Relaxed point defects in Y2Mg3N4 (P63/mmc)

Each is one defect in a periodic cell, named by the atoms that it adds and removes. Nearby atoms may have rearranged, and its site needn't be the most stable one. Unless it was free, the lattice is the bulk crystal's, which may come from another functional.

One interstitial Mg atom (Mg43N56Y28, charge +2), relaxed in r2SCAN:
127
Lattice="1.7316 8.9975 0 8.6579 2.9992 0 3.4631 0 -23.3432" pbc="T T T"
N 5.194 3.005 -23.329
N 8.667 2.999 -23.33
N 6.924 5.997 -23.326
N 10.391 5.999 -23.34
N 5.201 8.994 -23.324
N 8.654 8.993 -23.33
N 12.124 9.002 -23.327
Y 5.188 5.016 -21.951
Y 8.66 5.004 -21.972
Y 12.111 4.998 -21.973
Y 6.913 7.979 -21.952
Y 10.392 7.989 -21.972
Y 12.139 10.99 -21.951
Y 6.927 1.999 -21.892
N 10.428 4.022 -20.531
N 5.194 6.998 -20.474
N 8.658 6.952 -20.531
N 12.08 7.02 -20.53
N 5.237 1.026 -20.439
N 6.926 3.95 -20.44
N 10.348 10.02 -20.439
Mg 5.034 3.094 -19.635
Mg 8.822 3.087 -19.635
Mg 6.957 5.966 -19.558
Mg 10.388 5.996 -19.583
Mg 8.652 8.81 -19.635
Mg 5.208 9.039 -19.558
Mg 12.079 8.983 -19.558
Mg 6.925 1.998 -18.387
Mg 5.193 6.996 -17.608
N 5.299 2.925 -17.542
N 8.542 2.943 -17.544
Mg 10.305 4.002 -17.452
N 10.386 5.995 -17.505
N 6.963 6.128 -17.481
N 12.213 8.896 -17.481
N 5.063 8.963 -17.48
N 8.669 9.125 -17.543
Mg 3.498 3.922 -17.449
Mg 8.702 7.068 -17.449
Mg 5.022 0.889 -17.226
Mg 6.915 4.201 -17.231
Mg 10.571 9.904 -17.232
Mg 5.207 2.984 -15.409
Mg 8.639 2.994 -15.411
Mg 3.585 5.929 -15.407
Mg 10.388 5.996 -15.434
Mg 6.92 6.138 -15.408
Mg 5.074 8.921 -15.407
Mg 8.664 9.015 -15.41
N 6.922 4.033 -14.628
N 6.901 9.977 -14.628
N 10.42 9.986 -14.626
N 3.484 3.969 -14.535
N 10.352 3.993 -14.535
N 5.193 6.996 -14.452
N 8.67 7.033 -14.535
Y 3.451 1.992 -13.096
Y 6.924 1.998 -13.061
Y 5.21 4.998 -13.065
Y 8.657 5.006 -13.096
Y 6.915 8.01 -13.065
Y 10.396 7.989 -13.095
Y 12.112 10.982 -13.067
N 5.211 2.986 -11.724
N 8.64 2.993 -11.721
N 3.462 5.994 -11.703
N 6.935 5.999 -11.703
N 10.392 5.998 -11.721
N 5.194 9.004 -11.702
N 8.665 9.018 -11.723
Y 1.728 0.999 -10.257
Y 3.457 3.999 -10.256
Y 6.926 3.998 -10.251
Y 8.655 6.995 -10.256
Y 10.384 9.991 -10.25
Y 5.19 6.995 -10.246
Y 6.921 9.998 -10.249
N 3.464 2 -8.878
N 6.929 2 -8.869
N 5.196 4.998 -8.876
N 8.661 5 -8.879
N 3.465 7.999 -8.876
N 6.93 7.998 -8.877
N 10.392 7.997 -8.878
Mg 5.196 3.002 -7.898
Mg 8.661 3 -7.897
Mg 3.462 5.997 -7.896
Mg 6.93 6 -7.897
Mg 10.39 6 -7.899
Mg 5.193 8.999 -7.898
Mg 8.658 8.997 -7.897
Mg 3.466 2 -5.839
N 1.734 3.001 -5.845
N 5.196 3 -5.844
N 8.661 3.001 -5.844
Mg 5.197 4.999 -5.834
Mg 8.661 4.999 -5.832
N 3.464 5.998 -5.844
N 6.928 6 -5.845
Mg 3.466 7.997 -5.831
Mg 6.927 7.998 -5.833
Mg 10.389 7.998 -5.829
N 5.196 9 -5.845
N 8.658 9 -5.844
Mg 8.661 10.999 -5.837
Mg 1.737 2.997 -3.785
Mg 5.193 2.998 -3.785
Mg 8.662 3.003 -3.786
Mg 3.465 5.994 -3.786
Mg 6.928 5.999 -3.786
Mg 5.197 9.002 -3.785
Mg 8.654 9.002 -3.786
N 3.466 1.999 -2.821
N 1.735 5 -2.825
N 5.197 4.998 -2.826
N 8.662 4.999 -2.828
N 3.465 7.998 -2.825
N 6.928 8 -2.826
N 8.661 10.997 -2.823
Y 1.735 1.001 -1.423
Y 3.458 3.989 -1.423
Y 6.921 3.994 -1.443
Y 1.729 6.997 -1.445
Y 5.191 7.002 -1.444
Y 8.66 6.993 -1.444
Y 6.918 10.001 -1.422

N in place of one Y atom (Mg42N57Y27, charge -2, atomic moments summing to 1.4 μB), loosely relaxed in r2SCAN:
126
Lattice="1.7316 8.9975 0 8.6579 2.9992 0 3.4631 0 -23.3432" pbc="T T T"
N 8.591 9.057 -23.34
N 12.112 3.752 -22.752
Y 6.809 1.987 -21.887
Y 5.187 4.965 -21.918
Y 8.735 4.996 -21.901
Y 10.462 7.932 -21.893
Y 6.973 8.005 -21.833
Y 12.066 11.045 -21.826
N 6.859 3.998 -20.521
N 8.682 6.969 -20.525
N 5.211 7.068 -20.532
N 10.395 10.005 -20.548
N 5.379 0.937 -20.267
N 10.204 3.913 -20.269
N 12.101 7.179 -20.334
Mg 5.072 2.976 -19.657
Mg 10.487 5.938 -19.654
Mg 5.203 9.155 -19.69
Mg 6.922 5.978 -19.592
Mg 8.792 8.955 -19.552
Mg 12.121 9.102 -19.556
Mg 8.515 2.944 -19.548
Mg 5.245 0.985 -17.756
Mg 3.45 4.048 -17.692
Mg 10.339 3.971 -17.75
Mg 8.68 6.962 -17.568
Mg 5.214 7.066 -17.594
N 5.199 9.049 -17.559
N 5.153 2.991 -17.541
N 8.591 2.996 -17.482
Mg 6.862 4 -17.547
N 6.918 6.004 -17.524
N 10.408 5.979 -17.544
N 8.699 8.958 -17.488
N 12.145 9.053 -17.491
Mg 10.394 10.005 -17.415
Mg 5.15 2.968 -15.501
Mg 8.661 3.05 -15.46
Mg 3.505 5.984 -15.463
Mg 6.916 6.01 -15.468
Mg 10.422 5.975 -15.504
Mg 8.614 8.988 -15.466
Mg 5.191 9.058 -15.518
N 3.462 3.998 -14.465
N 6.918 4.011 -14.484
N 10.388 4.013 -14.46
N 5.196 7.007 -14.479
N 8.649 7 -14.484
N 6.915 10.003 -14.46
N 10.387 10.004 -14.503
Y 3.461 2.006 -13.085
Y 6.924 2.009 -13.106
Y 5.2 4.996 -13.093
Y 8.663 5.016 -13.093
Y 6.918 8.009 -13.096
Y 10.388 8.002 -13.11
Y 12.125 11.009 -13.108
N 5.196 3.006 -11.656
N 8.653 3.007 -11.664
N 3.461 6.005 -11.667
N 6.925 6.005 -11.657
N 10.385 6.008 -11.655
N 5.192 9.003 -11.656
N 8.657 9.005 -11.664
Y 3.462 4.011 -10.251
Y 6.926 4.006 -10.251
Y 5.19 7.005 -10.255
Y 8.656 7.009 -10.254
Y 10.39 10.005 -10.262
Y 1.727 1.006 -10.249
Y 6.926 10.004 -10.247
N 3.462 8.006 -8.851
N 3.463 2.009 -8.839
N 6.929 2.005 -8.844
N 5.198 5.006 -8.841
N 8.66 5.007 -8.83
N 6.925 8.006 -8.839
N 10.392 8.007 -8.849
Mg 5.199 3.005 -7.878
Mg 8.659 2.995 -7.876
Mg 3.464 6.012 -7.879
Mg 6.923 6.01 -7.882
Mg 10.393 6.019 -7.878
Mg 5.184 9.004 -7.88
Mg 8.666 9.005 -7.879
Mg 3.459 2.009 -5.792
N 1.729 3.01 -5.82
N 5.195 3.002 -5.825
N 8.652 3.01 -5.817
Mg 5.208 5.001 -5.776
Mg 8.659 5.005 -5.821
N 3.475 6.006 -5.835
N 6.934 6.011 -5.824
Mg 6.92 8.011 -5.801
Mg 10.395 8.011 -5.755
N 5.19 9.01 -5.829
N 8.657 9.001 -5.829
Mg 8.659 10.998 -5.768
Mg 3.458 8.008 -5.743
Mg 5.194 2.993 -3.75
Mg 3.494 5.999 -3.773
Mg 5.205 9.015 -3.751
Mg 8.631 8.977 -3.753
Mg 1.723 3.015 -3.742
Mg 8.649 3.016 -3.729
Mg 6.936 6.036 -3.742
N 1.745 5.003 -2.907
N 5.222 4.998 -2.883
N 3.454 8.006 -2.904
N 6.925 8.023 -2.858
N 8.641 10.991 -2.858
N 3.459 1.998 -2.841
N 8.656 5.004 -2.791
Y 1.731 6.898 -1.48
Y 1.775 1.092 -1.381
Y 3.488 4.025 -1.395
Y 6.884 4.08 -1.388
Y 5.166 7.048 -1.39
Y 6.953 10.002 -1.37
Y 8.641 6.935 -1.296
N 1.739 8.731 -0.186
N 1.891 3.113 -0.124
N 6.762 6.104 -0.112
N 5.274 3.026 -0.003
N 3.452 6.018 -0.009
N 8.634 8.956 -0.006

N in place of one Y atom (Mg42N57Y27, charge -4), loosely relaxed in r2SCAN:
126
Lattice="1.7316 8.9975 0 8.6579 2.9992 0 3.4631 0 -23.3432" pbc="T T T"
N 8.594 9.065 -23.335
N 12.119 3.711 -22.806
Y 6.809 1.996 -21.879
Y 5.196 4.965 -21.938
Y 8.737 5.034 -21.913
Y 6.874 8.047 -21.936
Y 10.434 7.984 -21.915
Y 12.163 11.112 -21.924
N 6.857 4.027 -20.489
N 8.683 7 -20.503
N 5.219 7.104 -20.509
N 10.394 10.039 -20.534
N 12.108 7.212 -20.294
N 5.39 1.001 -20.202
N 10.205 3.97 -20.209
Mg 3.476 0.227 -19.747
Mg 5.078 3.011 -19.668
Mg 10.483 5.982 -19.677
Mg 8.534 2.962 -19.584
Mg 6.931 6.031 -19.63
Mg 8.778 8.967 -19.579
Mg 12.117 9.158 -19.6
Mg 5.25 1.018 -17.831
Mg 10.336 4 -17.838
Mg 3.45 4.09 -17.769
Mg 5.217 7.107 -17.665
Mg 6.866 4.03 -17.626
Mg 8.683 6.985 -17.618
N 5.201 9.086 -17.563
N 5.153 3.029 -17.538
N 8.589 3.021 -17.488
N 6.917 6.035 -17.537
N 10.413 6.011 -17.544
N 8.698 8.979 -17.488
N 12.149 9.093 -17.503
Mg 10.39 10.031 -17.475
Mg 5.153 2.987 -15.522
Mg 8.662 3.07 -15.481
Mg 3.508 6.003 -15.486
Mg 6.913 6.024 -15.492
Mg 10.432 5.989 -15.526
Mg 8.613 9.004 -15.481
Mg 5.19 9.083 -15.541
N 3.464 4.009 -14.453
N 6.921 4.024 -14.467
N 5.196 7.014 -14.465
N 8.646 7.012 -14.469
N 10.388 10.016 -14.481
N 10.39 4.024 -14.448
N 6.915 10.016 -14.446
Y 3.462 2.014 -13.084
Y 6.926 2.02 -13.106
Y 5.201 5.005 -13.094
Y 8.663 5.024 -13.095
Y 6.916 8.015 -13.096
Y 10.391 8.01 -13.113
Y 12.127 11.017 -13.109
N 5.195 3.009 -11.655
N 8.655 3.01 -11.661
N 3.462 6.007 -11.665
N 6.925 6.007 -11.654
N 10.385 6.008 -11.654
N 5.192 9.005 -11.654
N 8.656 9.006 -11.664
Y 5.19 7.002 -10.251
Y 8.656 7.007 -10.252
Y 10.388 10 -10.261
Y 1.726 1.003 -10.244
Y 3.462 4.007 -10.247
Y 6.926 4.003 -10.248
Y 6.927 9.999 -10.243
N 3.464 2.002 -8.85
N 6.93 1.996 -8.861
N 3.459 7.997 -8.864
N 6.924 7.999 -8.851
N 10.391 8 -8.867
N 5.197 4.999 -8.85
N 8.659 5 -8.839
Mg 5.209 2.991 -7.856
Mg 8.655 2.971 -7.851
Mg 3.451 5.999 -7.855
Mg 6.924 6.003 -7.864
Mg 10.395 6.013 -7.854
Mg 5.177 8.991 -7.855
Mg 8.671 8.992 -7.852
N 1.73 2.973 -5.812
N 5.2 2.986 -5.819
N 8.648 2.983 -5.809
Mg 8.659 4.977 -5.774
N 3.471 5.978 -5.831
N 6.937 5.989 -5.817
N 5.187 8.991 -5.82
N 8.656 8.968 -5.822
Mg 3.469 1.99 -5.729
Mg 5.209 4.984 -5.728
Mg 6.913 7.989 -5.727
Mg 8.655 10.965 -5.657
Mg 3.458 7.982 -5.646
Mg 10.393 7.973 -5.636
Mg 3.501 5.961 -3.755
Mg 1.729 2.948 -3.699
Mg 5.204 2.992 -3.718
Mg 8.647 2.988 -3.7
Mg 6.943 5.992 -3.709
Mg 8.625 8.929 -3.727
Mg 5.179 9.008 -3.714
N 1.746 4.944 -2.989
N 3.459 7.96 -2.979
N 3.475 1.98 -2.858
N 5.228 4.989 -2.896
N 6.91 7.99 -2.88
N 8.625 10.94 -2.942
N 8.65 4.97 -2.8
Y 1.728 6.868 -1.483
Y 3.498 3.989 -1.383
Y 5.169 7.008 -1.4
Y 6.933 9.987 -1.373
Y 1.652 1.02 -1.258
Y 6.973 4.007 -1.299
Y 8.631 6.907 -1.247
N 1.729 8.577 -0.276
N 1.897 3.159 -0.086
N 6.752 6.156 -0.07
N 5.276 3.012 -0.013
N 3.487 5.966 -0.02
N 8.62 8.91 -0.023

N in place of one Y atom (Mg42N57Y27, charge -1, atomic moments summing to 0.7 μB), loosely relaxed in r2SCAN:
126
Lattice="1.7316 8.9975 0 8.6579 2.9992 0 3.4631 0 -23.3432" pbc="T T T"
N 12.11 3.845 -22.729
Y 6.791 1.969 -21.891
Y 5.182 4.972 -21.9
Y 8.73 4.977 -21.909
Y 10.456 7.903 -21.887
Y 7 7.987 -21.8
Y 11.998 10.98 -21.783
N 6.867 3.987 -20.534
N 5.205 7.049 -20.54
N 8.688 6.953 -20.53
N 10.386 9.985 -20.535
N 12.104 7.16 -20.359
N 5.374 0.912 -20.282
N 10.228 3.886 -20.347
Mg 5.202 9.118 -19.666
Mg 5.073 2.962 -19.643
Mg 10.498 5.916 -19.646
Mg 6.923 5.957 -19.573
Mg 8.514 2.943 -19.536
Mg 8.792 8.945 -19.532
Mg 12.122 9.065 -19.53
Mg 5.246 0.971 -17.717
Mg 10.353 3.961 -17.664
Mg 3.455 4.029 -17.643
Mg 5.214 7.045 -17.557
N 5.203 9.031 -17.55
N 5.159 2.976 -17.536
N 8.602 2.989 -17.484
Mg 6.867 3.989 -17.514
N 6.922 5.992 -17.517
N 10.411 5.964 -17.544
Mg 8.683 6.952 -17.545
N 8.702 8.95 -17.481
N 12.145 9.033 -17.48
Mg 10.399 9.995 -17.396
Mg 5.156 2.959 -15.488
Mg 6.921 6.004 -15.457
Mg 10.419 5.976 -15.489
Mg 5.202 9.042 -15.498
Mg 8.62 8.981 -15.454
Mg 8.66 3.038 -15.447
Mg 3.502 5.979 -15.448
N 3.464 3.994 -14.473
N 6.919 4.004 -14.495
N 10.39 4.008 -14.473
N 5.199 7.003 -14.486
N 8.653 6.994 -14.488
N 6.918 9.996 -14.463
N 10.389 10.001 -14.51
Y 3.463 2.003 -13.086
Y 6.925 2.007 -13.102
Y 5.202 4.993 -13.092
Y 8.664 5.01 -13.091
Y 6.919 8.003 -13.091
Y 10.391 7.998 -13.105
Y 12.129 11.006 -13.105
N 5.195 3.005 -11.658
N 8.657 3.004 -11.665
N 3.461 6.006 -11.669
N 6.927 6.004 -11.657
N 10.385 6.006 -11.658
N 5.193 9.003 -11.656
N 8.658 9.004 -11.666
Y 1.727 1.008 -10.252
Y 3.461 4.012 -10.254
Y 6.925 4.005 -10.255
Y 5.192 7.006 -10.258
Y 8.658 7.01 -10.254
Y 6.928 10.005 -10.251
Y 10.389 10.004 -10.262
N 3.463 2.012 -8.838
N 6.928 2.009 -8.837
N 5.197 5.008 -8.838
N 8.659 5.009 -8.828
N 3.461 8.008 -8.84
N 6.926 8.008 -8.831
N 10.393 8.01 -8.836
Mg 5.194 3.01 -7.89
Mg 8.656 3.007 -7.888
Mg 3.47 6.015 -7.892
Mg 6.922 6.009 -7.893
Mg 10.391 6.017 -7.892
Mg 5.186 9.012 -7.895
Mg 8.662 9.012 -7.895
Mg 3.455 2.017 -5.817
N 1.726 3.025 -5.83
N 5.192 3.009 -5.833
N 8.65 3.019 -5.823
Mg 5.203 5.009 -5.807
Mg 8.657 5.015 -5.843
N 3.472 6.019 -5.837
N 6.93 6.018 -5.83
Mg 3.456 8.021 -5.806
Mg 6.923 8.016 -5.847
Mg 10.392 8.026 -5.821
N 5.19 9.016 -5.838
N 8.655 9.012 -5.837
Mg 8.657 11.008 -5.818
Mg 5.193 3.002 -3.772
Mg 1.718 3.057 -3.77
Mg 3.481 6.015 -3.784
Mg 6.928 6.054 -3.763
Mg 5.225 9.013 -3.78
Mg 8.63 8.991 -3.771
Mg 8.641 3.024 -3.746
N 3.462 2.013 -2.855
N 1.74 5.032 -2.866
N 5.206 5.007 -2.872
N 8.654 5.019 -2.789
N 3.437 8.035 -2.85
N 6.925 8.032 -2.847
N 8.644 11.01 -2.831
Y 1.839 1.12 -1.468
Y 1.729 6.907 -1.475
Y 3.482 4.037 -1.396
Y 6.856 4.105 -1.422
Y 5.161 7.062 -1.386
Y 6.967 10.011 -1.374
Y 8.635 6.935 -1.313
N 1.87 3.07 -0.133
N 6.764 6.111 -0.115
N 1.746 8.85 -0.099
N 5.272 3.027 -0.007
N 3.434 6.018 -0.008
N 8.648 8.998 0.001
N 5.117 9.054 -0.001

N in place of one Y atom (Mg42N57Y27, charge -3, atomic moments summing to 0.7 μB), loosely relaxed in r2SCAN:
126
Lattice="1.7316 8.9975 0 8.6579 2.9992 0 3.4631 0 -23.3432" pbc="T T T"
N 12.095 3.715 -22.769
Y 6.794 1.982 -21.878
Y 5.177 4.968 -21.924
Y 8.723 5.028 -21.91
Y 6.879 8.049 -21.921
Y 10.432 7.955 -21.909
Y 12.076 11.07 -21.84
N 6.856 4.017 -20.51
N 8.683 6.988 -20.515
N 5.209 7.085 -20.524
N 10.397 10.029 -20.536
N 10.214 3.936 -20.258
N 12.111 7.188 -20.326
N 5.389 0.982 -20.218
Mg 3.481 0.195 -19.716
Mg 5.079 2.998 -19.65
Mg 10.488 5.959 -19.669
Mg 8.52 2.967 -19.564
Mg 6.925 6.016 -19.618
Mg 8.777 8.957 -19.568
Mg 12.117 9.114 -19.573
Mg 5.252 1.005 -17.808
Mg 10.343 3.985 -17.793
Mg 3.45 4.065 -17.722
Mg 6.866 4.022 -17.583
Mg 8.684 6.976 -17.6
Mg 5.215 7.087 -17.628
N 5.203 9.067 -17.559
N 5.157 3.014 -17.532
N 8.593 3.012 -17.487
N 6.919 6.025 -17.534
N 10.41 5.994 -17.544
N 8.701 8.969 -17.487
N 12.146 9.071 -17.496
Mg 10.392 10.019 -17.449
Mg 5.154 2.975 -15.507
Mg 8.663 3.061 -15.471
Mg 3.506 5.996 -15.473
Mg 6.917 6.022 -15.482
Mg 10.425 5.981 -15.513
Mg 8.614 8.996 -15.473
Mg 5.196 9.073 -15.529
N 3.463 4.004 -14.456
N 6.921 4.018 -14.476
N 10.391 4.019 -14.451
N 5.198 7.011 -14.472
N 8.648 7.006 -14.472
N 10.389 10.012 -14.49
N 6.917 10.01 -14.446
Y 3.463 2.01 -13.083
Y 6.928 2.017 -13.105
Y 5.203 5.002 -13.094
Y 8.661 5.018 -13.094
Y 6.915 8.011 -13.095
Y 10.391 8.008 -13.111
Y 12.129 11.012 -13.109
N 5.194 3.009 -11.655
N 8.658 3.007 -11.66
N 3.463 6.006 -11.665
N 6.926 6.006 -11.652
N 10.384 6.007 -11.655
N 5.192 9.004 -11.653
N 8.655 9.005 -11.666
Y 3.46 4.008 -10.25
Y 6.926 4.002 -10.252
Y 5.191 7.004 -10.254
Y 8.658 7.01 -10.253
Y 10.387 10 -10.264
Y 1.727 1.006 -10.246
Y 6.928 10.002 -10.248
N 6.929 2 -8.857
N 3.459 8 -8.858
N 10.392 8.004 -8.856
N 3.464 2.005 -8.846
N 5.197 5.002 -8.848
N 8.657 5.003 -8.835
N 6.924 8.002 -8.846
Mg 5.205 2.997 -7.866
Mg 8.652 2.982 -7.865
Mg 3.46 6.006 -7.869
Mg 6.922 6.005 -7.873
Mg 10.395 6.014 -7.87
Mg 5.181 8.997 -7.869
Mg 8.666 9.002 -7.867
Mg 3.464 1.998 -5.759
N 1.729 2.992 -5.818
N 5.195 2.994 -5.819
N 8.647 2.997 -5.814
Mg 5.205 4.992 -5.753
Mg 8.659 4.991 -5.803
N 3.471 5.995 -5.832
N 6.934 5.996 -5.818
Mg 6.918 7.994 -5.763
N 5.189 8.998 -5.824
N 8.655 8.983 -5.827
Mg 3.455 7.997 -5.703
Mg 10.393 7.994 -5.707
Mg 8.654 10.98 -5.699
Mg 3.494 5.98 -3.763
Mg 1.725 2.995 -3.727
Mg 5.205 2.997 -3.728
Mg 8.641 3.003 -3.716
Mg 6.939 5.999 -3.721
Mg 8.628 8.948 -3.742
Mg 5.199 9.001 -3.738
N 1.745 4.975 -2.94
N 5.218 4.994 -2.88
N 3.451 7.991 -2.926
N 6.916 7.998 -2.866
N 8.626 10.957 -2.91
N 3.46 1.98 -2.849
N 8.657 4.987 -2.792
Y 1.733 6.883 -1.481
Y 1.761 1.07 -1.364
Y 3.503 4.011 -1.381
Y 5.172 7.015 -1.401
Y 6.95 9.999 -1.37
Y 6.97 4.03 -1.295
Y 8.636 6.92 -1.276
N 1.751 8.654 -0.247
N 1.882 3.107 -0.112
N 6.76 6.16 -0.082
N 5.282 3.014 -0.005
N 3.475 5.967 -0.015
N 8.635 8.949 -0.019
N 5.128 9.065 0.001

N in place of one Mg atom (Mg41N57Y28, charge +1), loosely relaxed in r2SCAN:
126
Lattice="1.7316 8.9975 0 8.6579 2.9992 0 3.4631 0 -23.3432" pbc="T T T"
N 5.193 2.995 -23.34
N 8.675 2.989 -23.335
Y 6.93 1.995 -21.91
Y 5.196 4.993 -21.921
Y 8.666 4.992 -21.927
Y 12.128 4.995 -21.921
Y 6.934 7.99 -21.924
Y 10.395 7.982 -21.916
Y 12.134 10.995 -21.912
N 5.194 0.993 -20.523
N 6.929 3.99 -20.525
N 10.39 3.995 -20.52
N 5.197 6.992 -20.519
N 8.658 6.989 -20.518
N 12.119 6.991 -20.523
N 10.389 9.987 -20.521
Mg 5.192 2.994 -19.563
Mg 8.659 2.992 -19.56
Mg 6.923 5.99 -19.564
Mg 10.388 5.99 -19.56
Mg 5.197 8.993 -19.562
Mg 8.657 8.99 -19.562
Mg 12.12 8.991 -19.561
Mg 5.188 0.998 -17.5
N 5.187 2.996 -17.508
N 8.652 2.996 -17.506
Mg 3.455 3.996 -17.5
Mg 6.92 3.996 -17.504
Mg 10.384 3.995 -17.505
N 6.919 5.994 -17.509
N 10.382 5.994 -17.505
Mg 5.186 6.994 -17.509
Mg 8.649 6.995 -17.508
N 5.189 8.993 -17.508
N 8.65 8.993 -17.506
N 12.113 8.993 -17.506
Mg 10.381 9.994 -17.498
Mg 6.911 5.997 -15.452
Mg 5.18 8.991 -15.452
Mg 5.186 3.003 -15.45
Mg 8.649 3 -15.449
Mg 3.453 5.998 -15.448
Mg 10.37 6 -15.448
Mg 8.643 8.997 -15.45
N 3.448 4.001 -14.493
N 6.912 4.005 -14.498
N 10.372 4.003 -14.49
N 5.181 6.998 -14.497
N 8.636 7 -14.492
N 6.904 9.997 -14.499
N 10.374 9.998 -14.502
Y 3.448 2.008 -13.107
Y 6.915 2.008 -13.1
Y 5.184 5.004 -13.084
Y 8.64 5.006 -13.088
Y 6.909 7.998 -13.091
Y 10.367 8.002 -13.094
Y 12.106 10.995 -13.088
N 5.192 3.012 -11.69
N 8.628 2.995 -11.661
N 3.446 6.023 -11.651
N 10.35 6.014 -11.685
N 5.177 8.976 -11.676
N 8.649 9.005 -11.666
N 6.892 6.008 -11.634
Y 3.43 4.007 -10.284
Y 10.357 4.022 -10.286
Y 6.906 10.006 -10.323
Y 10.358 10 -10.262
Y 6.897 4.004 -10.248
Y 5.176 7.025 -10.249
Y 8.646 6.99 -10.239
N 3.43 2.014 -9.047
N 6.877 1.999 -8.795
N 8.635 5.007 -8.838
N 6.892 8.02 -8.781
N 10.386 8.016 -8.849
N 5.156 4.956 -8.747
N 3.469 8.053 -8.738
Mg 5.054 2.887 -7.962
Mg 5.211 9.17 -7.958
Mg 1.813 2.963 -7.856
Mg 8.613 3.035 -7.906
Mg 3.446 6.031 -7.91
Mg 6.887 5.987 -7.898
Mg 8.654 8.988 -7.905
N 4.016 1.67 -6.271
Mg 5.117 4.934 -5.878
Mg 3.455 8.075 -5.884
N 4.952 2.532 -5.769
N 1.725 3.028 -5.846
N 8.632 3.042 -5.829
Mg 8.66 5.051 -5.846
N 6.843 5.946 -5.83
N 3.488 6.066 -5.841
Mg 7.009 7.941 -5.805
Mg 10.422 8 -5.849
N 8.679 8.966 -5.829
N 5.469 9.43 -5.768
Mg 8.723 10.92 -5.779
Mg 1.838 2.948 -3.834
Mg 8.673 3.026 -3.757
Mg 6.907 5.946 -3.768
Mg 3.48 6.024 -3.777
Mg 8.686 8.959 -3.751
Mg 5.137 2.879 -3.675
Mg 5.265 9.1 -3.678
N 5.188 4.937 -2.901
N 3.51 8.031 -2.907
N 6.935 7.978 -2.865
N 8.667 10.976 -2.863
N 1.762 4.998 -2.825
N 8.67 4.988 -2.823
N 3.48 1.987 -2.726
Y 1.736 1.01 -1.389
Y 3.459 3.999 -1.399
Y 6.938 3.984 -1.407
Y 1.737 6.981 -1.409
Y 5.209 6.994 -1.411
Y 8.678 6.975 -1.433
Y 6.947 9.982 -1.343
N 3.475 6.004 -0.015
N 6.923 5.986 -0.026
N 1.737 8.983 -0.01
N 5.207 8.968 -0.004
N 8.671 8.992 -0.004

N in place of one Mg atom (Mg41N57Y28, charge +3), loosely relaxed in r2SCAN:
126
Lattice="1.7316 8.9975 0 8.6579 2.9992 0 3.4631 0 -23.3432" pbc="T T T"
Y 6.929 1.995 -21.907
Y 5.195 4.997 -21.919
Y 8.667 4.993 -21.918
Y 12.124 4.996 -21.918
Y 6.931 7.99 -21.92
Y 10.387 7.993 -21.918
Y 12.13 11 -21.918
N 5.191 0.996 -20.547
N 6.927 3.992 -20.548
N 10.389 3.996 -20.545
N 5.193 6.992 -20.543
N 8.656 6.99 -20.546
N 12.116 6.991 -20.548
N 10.387 9.991 -20.548
Mg 5.193 2.996 -19.564
Mg 8.662 2.993 -19.563
Mg 6.926 5.99 -19.565
Mg 10.39 5.993 -19.562
Mg 5.196 8.991 -19.566
Mg 8.658 8.988 -19.565
Mg 12.117 8.991 -19.565
Mg 5.193 0.994 -17.508
N 5.194 2.993 -17.508
N 8.657 2.992 -17.509
Mg 3.462 3.993 -17.507
Mg 6.926 3.993 -17.51
Mg 10.389 3.993 -17.507
N 6.925 5.991 -17.51
N 10.389 5.992 -17.507
Mg 5.193 6.991 -17.514
Mg 8.656 6.992 -17.509
N 5.193 8.99 -17.51
N 8.656 8.991 -17.509
N 12.119 8.991 -17.509
Mg 10.387 9.991 -17.504
Mg 5.198 2.994 -15.453
Mg 8.66 2.992 -15.453
Mg 3.464 5.991 -15.453
Mg 6.924 5.991 -15.455
Mg 10.388 5.995 -15.452
Mg 5.194 8.987 -15.454
Mg 8.655 8.992 -15.452
N 3.464 3.995 -14.469
N 6.927 3.994 -14.473
N 10.386 3.995 -14.471
N 5.194 6.99 -14.473
N 8.652 6.992 -14.472
N 6.923 9.99 -14.469
N 10.388 9.99 -14.474
Y 3.464 1.997 -13.111
Y 6.936 2.002 -13.099
Y 5.207 4.995 -13.099
Y 8.66 5 -13.101
Y 6.926 7.989 -13.099
Y 10.385 7.992 -13.098
Y 12.13 10.99 -13.102
N 5.206 3 -11.643
N 8.647 2.982 -11.617
N 3.458 6.007 -11.621
N 6.926 5.993 -11.6
N 10.37 5.999 -11.64
N 5.193 8.976 -11.643
N 8.667 8.988 -11.62
Y 1.727 0.995 -10.303
Y 3.464 4.006 -10.306
Y 6.923 3.998 -10.266
Y 5.202 7 -10.264
Y 8.662 6.989 -10.262
Y 6.933 9.987 -10.303
Y 10.391 9.991 -10.256
N 3.465 1.997 -8.942
N 6.887 1.982 -8.746
N 5.195 4.955 -8.742
N 8.688 5.013 -8.743
N 3.474 8.034 -8.748
N 6.893 8.008 -8.739
N 10.419 7.966 -8.748
Mg 1.83 2.946 -8.008
Mg 5.105 2.934 -8.008
Mg 5.189 9.107 -8.011
Mg 8.606 3.001 -7.908
Mg 3.496 6.042 -7.908
Mg 6.925 5.992 -7.899
Mg 8.68 8.943 -7.908
N 3.466 1.996 -5.838
N 2.276 2.715 -5.837
N 4.67 2.674 -5.837
N 8.529 3 -5.838
Mg 1.87 5.017 -5.841
Mg 5.161 5.007 -5.84
Mg 8.665 4.963 -5.84
N 6.925 5.991 -5.838
N 3.528 6.105 -5.838
Mg 6.957 8.009 -5.838
Mg 3.368 8.096 -5.831
N 8.719 8.877 -5.838
N 5.172 9.62 -5.837
Mg 8.614 10.861 -5.836
Mg 8.602 3.003 -3.767
Mg 3.494 6.04 -3.768
Mg 6.924 5.992 -3.777
Mg 8.68 8.943 -3.768
Mg 1.829 2.946 -3.668
Mg 5.102 2.936 -3.663
Mg 5.189 9.106 -3.665
N 1.76 4.966 -2.925
N 5.193 4.957 -2.931
N 8.687 5.013 -2.93
N 3.473 8.035 -2.932
N 6.893 8.009 -2.936
N 8.619 10.979 -2.928
N 3.462 1.995 -2.732
Y 1.724 0.995 -1.369
Y 3.466 4.004 -1.37
Y 6.918 4.001 -1.41
Y 1.734 6.992 -1.418
Y 5.203 7 -1.412
Y 8.66 6.988 -1.413
Y 6.933 9.99 -1.371
N 3.46 6.007 -0.057
N 6.924 5.994 -0.071
N 8.668 8.987 -0.055
N 10.375 11.981 -0.06
N 1.712 3.001 -0.033
N 5.206 3 -0.03
N 5.192 8.975 -0.034
